Crystal record: Tl2PtBr4 (P4/mmm)

Tl2PtBr4 was derived from Tl2PdBr4 (P4/mmm; itself a constructed crystal) by replacing Pd by Pt.

HSE06: hybrid DFT (VASP), gave the structure
r2SCAN: meta-GGA DFT (VASP), relaxed for itself
PET-OMat-S: machine-learned potential, relaxed for itself

Computing times, on virtual CPUs of a shared Intel Xeon server
Method | k-points | One run
HSE06 (VASP) | 2×2×4 | 7.9 min on 4 CPUs
r2SCAN (VASP) | 3×3×6 | 3.5 min on 1 CPU
SCAN (VASP) | 3×3×6 | 3.2 min on 2 CPUs
N12-SX (VASP) | 2×2×4 | 2.8 min on 16 CPUs
PET-OMat-S | n/a | under 1 s on 1 CPU
One run is the wall time to compute the 7-atom cell from scratch, at fixed geometry with those k-points, plus any analysis of its bands, orbitals and charges, which differs between methods. Semilocal runs correct the energies, forces and stresses of HSE06 (VASP) and N12-SX (VASP) for a coarse k-mesh, and a single run's time leaves them out.

Spin-orbit coupling is left out of the properties listed below, though the crystal holds Pt and Tl. The formation energy's elemental references include the Br2 molecule. The HSE06 k-mesh is coarse, which can put its gap about 0.05 eV off.

Band gap (eV): HSE06 gives 2.32, r2SCAN gives 1.32
Formation energy (eV/atom): HSE06 gives −0.801, r2SCAN gives −0.824, PET-OMat-S gives −0.757
Volume per atom (Å³): HSE06 gives 36.18, r2SCAN gives 34.74, PET-OMat-S gives 36.75
Bulk modulus (GPa): HSE06 gives 12, r2SCAN gives 16, PET-OMat-S gives 12
Harmonic-mean electron mass (m_e): r2SCAN gives 0.631
Harmonic-mean hole mass (m_e): r2SCAN gives 0.56

In HSE06 the gap is indirect; the valence edge is mainly Br p, Pt d and Tl s; the conduction edge is mainly Pt d. Local-orbital LDA in the program SIESTA disagrees on the volume per atom, giving 30.05 Å³. LDA in the program GPAW disagrees on the volume per atom, giving 30.64 Å³.

At 0 K, PBEsol in the program VASP finds no imaginary vibration at the zone centre.

Tetragonal, P4/mmm (No. 123), with a = 7.513 Å, c = 4.487 Å
Br 4j (0.230, 0.230, 0)
Pt 1a (0, 0, 0)
Tl 2e (0, 1/2, 1/2)

Tl has 8 Br at 3.48 Å; Pt has 4 Br at 2.44 Å.